Relaxed crystal structures

BaInSbF (P4/nmm), relaxed in r2SCAN+rVV10:
{"group": "P4/nmm", "origin": 2, "cell": {"a": 5.031, "c": 8.439}, "sites": [["F", "2a", 0.75, 0.25, 0], ["In", "2b", 0.75, 0.25, 0.5], ["Ba", "2c", 0.25, 0.25, 0.1284], ["Sb", "2c", 0.25, 0.25, 0.6815]]}

KIn2Sb2 (R-3m), relaxed in r2SCAN+rVV10:
{"group": "R-3m", "cell": {"a": 4.588, "c": 28.925}, "sites": [["K", "3a", 0, 0, 0], ["In", "6c", 0, 0, 0.4504], ["Sb", "6c", 0, 0, 0.2502]]}

CsIn2Sb2 (P-3m1), relaxed in r2SCAN+rVV10:
{"group": "P-3m1", "cell": {"a": 4.959, "c": 8.807}, "sites": [["Cs", "1a", 0, 0, 0], ["In", "2d", "1/3", "2/3", 0.3753], ["Sb", "2d", "1/3", "2/3", 0.7084]]}

CsCdInSb2 (P3m1), relaxed in r2SCAN+rVV10:
{"group": "P3m1", "cell": {"a": 4.737, "c": 9.298}, "sites": [["Cs", "1a", 0, 0, 0], ["In", "1b", "1/3", "2/3", 0.4022], ["Cd", "1c", "2/3", "1/3", 0.644], ["Sb", "1b", "1/3", "2/3", 0.7144], ["Sb", "1c", "2/3", "1/3", 0.292]]}

CsIn2Sb2 (I4/mmm), relaxed in r2SCAN+rVV10:
{"group": "I4/mmm", "cell": {"a": 4.938, "c": 15.114}, "sites": [["Cs", "2a", 0, 0, 0], ["In", "4d", 0, 0.5, 0.25], ["Sb", "4e", 0, 0, 0.3587]]}

CsIn2Sb2 (Immm), relaxed in r2SCAN+rVV10:
{"group": "Immm", "cell": {"a": 5.124, "b": 4.713, "c": 15.164}, "sites": [["Cs", "2a", 0, 0, 0], ["In", "4j", 0.5, 0, 0.2578], ["Sb", "4i", 0, 0, 0.3589]]}

Cs2In2Sb2I (I4/mmm), relaxed in r2SCAN+rVV10:
{"group": "I4/mmm", "cell": {"a": 4.858, "c": 24.194}, "sites": [["I", "2a", 0, 0, 0], ["Cs", "4e", 0, 0, 0.4094], ["In", "4d", 0, 0.5, 0.25], ["Sb", "4e", 0, 0, 0.1809]]}

Cs2In2Sb2I (Immm), relaxed in r2SCAN+rVV10:
{"group": "Immm", "cell": {"a": 4.979, "b": 4.721, "c": 24.213}, "sites": [["I", "2a", 0, 0, 0], ["Cs", "4i", 0, 0, 0.4095], ["In", "4j", 0.5, 0, 0.2466], ["Sb", "4i", 0, 0, 0.1808]]}

CsIn2SbAs (Pmmn), relaxed in PBEsol:
{"group": "Pmmn", "origin": 2, "cell": {"a": 5.045, "b": 4.485, "c": 14.682}, "sites": [["Cs", "2a", 0.25, 0.25, 0.735], ["In", "2b", 0.25, 0.75, 0.9891], ["In", "2b", 0.25, 0.75, 0.5113], ["Sb", "2a", 0.25, 0.25, 0.117], ["As", "2a", 0.25, 0.25, 0.4001]]}

CsIn2SbAs (Pmmn), relaxed in r2SCAN+rVV10:
{"group": "Pmmn", "origin": 2, "cell": {"a": 5.071, "b": 4.487, "c": 14.85}, "sites": [["Cs", "2a", 0.25, 0.25, 0.7356], ["In", "2b", 0.25, 0.75, 0.9885], ["In", "2b", 0.25, 0.75, 0.5115], ["Sb", "2a", 0.25, 0.25, 0.115], ["As", "2a", 0.25, 0.25, 0.4021]]}

Rb2In2Sb2I (I4/mmm), relaxed in PBEsol:
{"group": "I4/mmm", "cell": {"a": 4.788, "c": 23.658}, "sites": [["Rb", "4e", 0, 0, 0.4096], ["In", "4d", 0, 0.5, 0.25], ["Sb", "4e", 0, 0, 0.1776], ["I", "2a", 0, 0, 0]]}

Cs3In6Sb2As4 (Immm), relaxed in r2SCAN+rVV10:
{"group": "Immm", "cell": {"a": 5.043, "b": 4.437, "c": 44.166}, "sites": [["Cs", "2a", 0, 0, 0], ["Cs", "4i", 0, 0, 0.3395], ["In", "4j", 0.5, 0, 0.0847], ["In", "4j", 0.5, 0, 0.4233], ["In", "4j", 0.5, 0, 0.246], ["Sb", "4i", 0, 0, 0.2111], ["As", "4i", 0, 0, 0.4526], ["As", "4i", 0, 0, 0.1142]]}

CsIn2SbAs (R-3m), relaxed in r2SCAN+rVV10:
{"group": "R-3m", "cell": {"a": 4.626, "c": 56.583}, "sites": [["Cs", "6c", 0, 0, 0.0766], ["In", "6c", 0, 0, 0.3145], ["In", "6c", 0, 0, 0.4748], ["Sb", "6c", 0, 0, 0.2091], ["As", "6c", 0, 0, 0.3637]]}

CsIn2SbAs (Pnma), relaxed in r2SCAN+rVV10:
{"group": "Pnma", "cell": {"a": 10.309, "b": 5.227, "c": 11.842}, "sites": [["Cs", "4c", 0.2467, 0.25, 0.3367], ["In", "4c", 0.0662, 0.25, 0.6184], ["In", "4c", 0.118, 0.25, 0.0507], ["Sb", "4c", 0.4538, 0.25, 0.6505], ["As", "4c", 0.3794, 0.25, 0.0508]]}
